Relaxed crystal structures

SrCu3Ti4O12 (Im-3), relaxed in HSE06:
{"group": "Im-3", "cell": {"a": 7.41}, "sites": [["Sr", "2a", 0, 0, 0], ["Cu", "6b", 0, 0.5, 0.5], ["Ti", "8c", 0.25, 0.25, 0.25], ["O", "24g", 0, 0.1816, 0.3043]]}

Ti2O3 (R-3c), relaxed in HSE06:
{"group": "R-3c", "cell": {"a": 5.191, "c": 13.538}, "sites": [["Ti", "12c", 0, 0, 0.347], ["O", "18e", 0.3101, 0, 0.25]]}

Ti2O3 (Immm), relaxed in HSE06:
{"group": "Immm", "cell": {"a": 3.049, "b": 3.821, "c": 9.523}, "sites": [["Ti", "4i", 0, 0, 0.1469], ["O", "2b", 0, 0.5, 0.5], ["O", "4j", 0.5, 0, 0.304]]}

TiO2 (P42/mnm), relaxed in HSE06:
{"group": "P4_2/mnm", "cell": {"a": 4.582, "c": 2.943}, "sites": [["Ti", "2a", 0, 0, 0], ["O", "4f", 0.3054, 0.3054, 0]]}

TiO2 (C2/m), relaxed in HSE06:
{"group": "C2/m", "cell": {"a": 12.146, "b": 3.724, "c": 6.534, "beta": 107}, "sites": [["Ti", "4i", 0.1944, 0, 0.2813], ["Ti", "4i", 0.1007, 0, 0.7089], ["O", "4i", 0.1327, 0, 0.0037], ["O", "4i", 0.2639, 0, 0.6544], ["O", "4i", 0.0582, 0, 0.3711], ["O", "4i", 0.361, 0, 0.2932]]}

TiO2 (Pbcn), relaxed in r2SCAN:
{"group": "Pbcn", "cell": {"a": 4.545, "b": 5.513, "c": 4.894}, "sites": [["Ti", "4c", 0, 0.1757, 0.25], ["O", "8d", 0.2711, 0.3818, 0.4192]]}

TiO2 (Pbcn), relaxed in HSE06:
{"group": "Pbcn", "cell": {"a": 4.532, "b": 5.488, "c": 4.878}, "sites": [["Ti", "4c", 0, 0.1752, 0.25], ["O", "8d", 0.2719, 0.3815, 0.4191]]}

TiO2 (Pbcn), relaxed in HSE06:
{"group": "Pbcn", "cell": {"a": 4.523, "b": 5.495, "c": 9.846}, "sites": [["Ti", "4c", 0, 0.3169, 0.25], ["Ti", "4a", 0, 0, 0], ["O", "8d", 0.275, 0.5208, 0.3328], ["O", "8d", 0.2163, 0.2663, 0.0819]]}

Cu2O3 (Fdd2), relaxed in r2SCAN:
{"group": "Fdd2", "cell": {"a": 11.875, "b": 9.577, "c": 3.447}, "sites": [["Cu", "16b", 0.0469, 0.1335, 0], ["O", "16b", 0.1682, 0.018, 0.1277], ["O", "8a", 0, 0, 0.6738]]}

Ti3O5 (C2/m), relaxed in HSE06:
{"group": "C2/m", "cell": {"a": 9.913, "b": 3.791, "c": 9.46, "beta": 91.72}, "sites": [["Ti", "4i", 0.1335, 0, 0.0479], ["Ti", "4i", 0.7859, 0, 0.2682], ["Ti", "4i", 0.0612, 0, 0.3568], ["O", "4i", 0.6817, 0, 0.0615], ["O", "4i", 0.2476, 0, 0.2433], ["O", "4i", 0.6029, 0, 0.3418], ["O", "4i", 0.9534, 0, 0.1538], ["O", "4i", 0.8761, 0, 0.4354]]}

TiO2 (P21/c), relaxed in HSE06:
{"group": "P2_1/c", "cell": {"a": 7.523, "b": 4.528, "c": 5.492, "beta": 101.96}, "sites": [["Ti", "4e", 0.3347, -0.0004, 0.7779], ["Ti", "2a", 0, 0, 0], ["O", "4e", 0.4457, 0.2693, 0.6013], ["O", "4e", 0.2236, 0.723, 0.5443], ["O", "4e", 0.1097, 0.2141, 0.7633]]}

TiO2 (Pbca), relaxed in r2SCAN:
{"group": "Pbca", "cell": {"a": 9.188, "b": 5.454, "c": 5.135}, "sites": [["Ti", "8c", 0.129, 0.0945, 0.8618], ["O", "8c", 0.0102, 0.149, 0.1829], ["O", "8c", 0.2302, 0.11, 0.5354]]}

TiO2 (Pbca), relaxed in HSE06:
{"group": "Pbca", "cell": {"a": 9.158, "b": 5.431, "c": 5.123}, "sites": [["Ti", "8c", 0.1289, 0.0951, 0.8623], ["O", "8c", 0.0106, 0.1487, 0.1812], ["O", "8c", 0.2299, 0.1107, 0.5352]]}
